Relaxed crystal structures

Bi2TeO6 (P321), relaxed in r2SCAN:
{"group": "P321", "cell": {"a": 9.174, "c": 5.565}, "sites": [["Bi", "3e", 0.3758, 0, 0], ["Bi", "3f", 0.7133, 0, 0.5], ["Te", "1a", 0, 0, 0], ["Te", "2d", "1/3", "2/3", 0.4704], ["O", "6g", 0.125, 0.9243, 0.8061], ["O", "6g", 0.4518, 0.8628, 0.6716], ["O", "6g", 0.2319, 0.7636, 0.2651]]}

Bi3NiGe2Sb3O18 (P321), relaxed in r2SCAN:
{"group": "P321", "cell": {"a": 8.861, "c": 5.007}, "sites": [["Bi", "3e", 0.6672, 0, 0], ["Ni", "1b", 0, 0, 0.5], ["Ge", "2d", "1/3", "2/3", 0.4996], ["Sb", "3f", 0.3297, 0, 0.5], ["O", "6g", 0.2016, 0.0886, 0.7116], ["O", "6g", 0.537, 0.753, 0.7137], ["O", "6g", 0.8702, 0.4156, 0.7155]]}

Bi2WO6 (P321), relaxed in r2SCAN:
{"group": "P321", "cell": {"a": 9.133, "c": 5.411}, "sites": [["Bi", "3e", 0.3818, 0, 0], ["Bi", "3f", 0.722, 0, 0.5], ["W", "1a", 0, 0, 0], ["W", "2d", "1/3", "2/3", 0.4784], ["O", "6g", 0.1333, 0.9395, 0.793], ["O", "6g", 0.4588, 0.8619, 0.682], ["O", "6g", 0.2323, 0.7638, 0.2663]]}

Bi2WO6 (P212121), relaxed in r2SCAN:
{"group": "P2_12_12_1", "cell": {"a": 9.121, "b": 5.509, "c": 10.53}, "sites": [["Bi", "4a", 0.8706, 0.2531, 0.3317], ["Bi", "4a", 0.9303, 0.2023, 0.921], ["W", "4a", 0.2507, 0.2678, 0.3596], ["O", "4a", 0.25, 0.4844, 0.512], ["O", "4a", 0.0805, 0.4701, 0.3242], ["O", "4a", 0.3677, 0.4903, 0.259], ["O", "4a", 0.4033, 0.1294, 0.4513], ["O", "4a", 0.1167, 0.0243, 0.3962], ["O", "4a", 0.2717, 0.0884, 0.1975]]}

Bi2TeO6 (P212121), relaxed in r2SCAN:
{"group": "P2_12_12_1", "cell": {"a": 8.992, "b": 5.678, "c": 10.66}, "sites": [["Bi", "4a", 0.8816, 0.2561, 0.3489], ["Bi", "4a", 0.9374, 0.213, 0.9065], ["Te", "4a", 0.2487, 0.2908, 0.3608], ["O", "4a", 0.2552, 0.4979, 0.5079], ["O", "4a", 0.0824, 0.4847, 0.3084], ["O", "4a", 0.3922, 0.4924, 0.2728], ["O", "4a", 0.3953, 0.1047, 0.4435], ["O", "4a", 0.0952, 0.0826, 0.4193], ["O", "4a", 0.2582, 0.1202, 0.2043]]}

Bi2TeO6 (P212121), relaxed in HSEsol:
{"group": "P2_12_12_1", "cell": {"a": 8.925, "b": 5.67, "c": 10.538}, "sites": [["Bi", "4a", 0.883, 0.2576, 0.3489], ["Bi", "4a", 0.9354, 0.2076, 0.9061], ["Te", "4a", 0.2482, 0.2911, 0.3605], ["O", "4a", 0.2536, 0.4941, 0.5087], ["O", "4a", 0.0829, 0.4842, 0.3081], ["O", "4a", 0.3916, 0.4909, 0.2729], ["O", "4a", 0.3945, 0.1065, 0.4435], ["O", "4a", 0.0944, 0.0853, 0.4182], ["O", "4a", 0.2583, 0.1227, 0.2037]]}
